Relaxed surfaces of TcNi (I41/amd)

Miller indices refer to the conventional cell with roughly a = 3.7 Å, c = 7.3 Å. A slab's termination, or an adsorbate's site, needn't be the most stable one. Unless it was free, the lattice is the bulk crystal's, which may come from another functional.

A (112) slab (14 Ni and 14 Tc atoms), relaxed in r2SCAN:
28
Lattice="4.4704 0 0 0 5.2188 0 0 0 27.1525" pbc="T T F"
Ni 4.433 2.663 7.235
Ni 2.198 3.86 7.235
Tc 2.191 1.331 7.309
Tc 4.426 5.192 7.309
Ni 2.95 0.006 9.338
Ni 0.715 1.299 9.338
Tc 2.952 2.598 9.324
Tc 0.717 3.926 9.324
Tc 3.655 1.305 11.466
Ni 1.421 2.605 11.451
Ni 3.657 3.918 11.451
Tc 1.42 5.218 11.466
Ni 4.372 0.001 13.576
Ni 2.136 1.304 13.576
Tc 4.372 2.608 13.576
Tc 2.136 3.915 13.576
Tc 0.618 1.305 15.687
Ni 2.851 2.605 15.701
Ni 0.616 3.918 15.701
Tc 2.853 5.218 15.687
Ni 1.322 0.006 17.814
Ni 3.558 1.299 17.814
Tc 1.32 2.598 17.828
Tc 3.556 3.926 17.828
Tc 2.081 1.331 19.843
Tc 4.317 5.192 19.843
Ni 4.31 2.663 19.918
Ni 2.075 3.86 19.918

A (001) slab (8 Ni and 8 Tc atoms), relaxed in r2SCAN:
16
Lattice="3.6903 0 0 0 3.6903 0 0 0 27.1445" pbc="T T F"
Ni 1.845 0 7.347
Tc 0 1.845 7.295
Ni 0 0 9.021
Tc 1.845 1.845 8.976
Tc 1.845 0 10.887
Ni 0 1.845 10.853
Tc 0 0 12.636
Ni 1.845 1.845 12.663
Ni 1.845 0 14.481
Tc 0 1.845 14.509
Ni 0 0 16.292
Tc 1.845 1.845 16.257
Ni 0 1.845 18.124
Tc 1.845 0 18.169
Tc 0 0 19.85
Ni 1.845 1.845 19.798

A (114) slab (14 Ni and 14 Tc atoms), relaxed in r2SCAN:
28
Lattice="5.2188 0 0 2.6094 6.357 0 0 0 24.1248" pbc="T T F"
Tc 5.22 0.035 7.37
Ni 2.602 0.062 7.363
Ni 1.363 2.101 8.009
Tc 3.938 2.041 8.089
Ni 2.555 4.21 8.661
Tc 5.239 4.191 8.674
Tc 3.895 6.294 9.411
Ni 6.523 6.288 9.475
Tc 2.626 2.092 10.237
Ni 5.238 2.059 10.231
Ni 3.926 4.188 10.92
Tc 6.506 4.176 10.923
Tc 2.603 6.293 11.716
Ni 5.223 6.298 11.687
Ni 1.301 2.028 12.438
Tc 3.92 2.033 12.409
Ni 2.598 4.137 13.204
Tc 5.236 4.149 13.202
Tc 3.898 6.233 13.888
Ni 6.504 6.267 13.894
Ni 5.22 2.037 14.65
Tc 2.628 2.032 14.714
Ni 3.968 4.115 15.464
Tc 6.504 4.134 15.451
Tc 2.586 6.285 16.036
Ni 5.16 6.224 16.115
Ni 1.312 1.907 16.762
Tc 3.913 1.933 16.755

A (111) slab (18 Ni and 18 Tc atoms), relaxed in r2SCAN:
36
Lattice="5.2188 0 0 -2.6094 7.7144 0 0 0 24.8763" pbc="T T F"
Ni 0.013 7.627 7.371
Tc 2.641 7.599 7.392
Ni -1.234 5.563 7.853
Tc 1.323 5.539 7.963
Ni -0.046 3.421 8.454
Tc 2.638 3.423 8.507
Ni 3.917 1.277 8.976
Tc 1.277 1.276 9.06
Tc 0.016 6.834 9.694
Ni 2.609 6.823 9.709
Tc -1.324 4.671 10.28
Ni 1.31 4.652 10.295
Tc -0.014 2.535 10.894
Ni 2.609 2.522 10.89
Ni 1.304 0.396 11.516
Tc 3.913 0.386 11.521
Ni 0.004 5.945 12.137
Tc 2.612 5.962 12.143
Tc 1.302 3.787 12.734
Ni 3.91 3.804 12.74
Ni 0.001 1.639 13.361
Tc 2.611 1.648 13.356
Tc -1.291 7.214 13.982
Ni 1.305 7.227 13.986
Tc 0.02 5.078 14.596
Ni 2.604 5.097 14.581
Ni 1.305 2.926 15.168
Tc 3.898 2.915 15.182
Tc 0.028 0.759 15.816
Ni 2.606 0.758 15.9
Ni -1.258 6.328 16.422
Tc 1.276 6.326 16.369
Tc 2.591 4.21 16.914
Ni -0.07 4.186 17.023
Ni 3.901 2.122 17.506
Tc 1.273 2.15 17.484
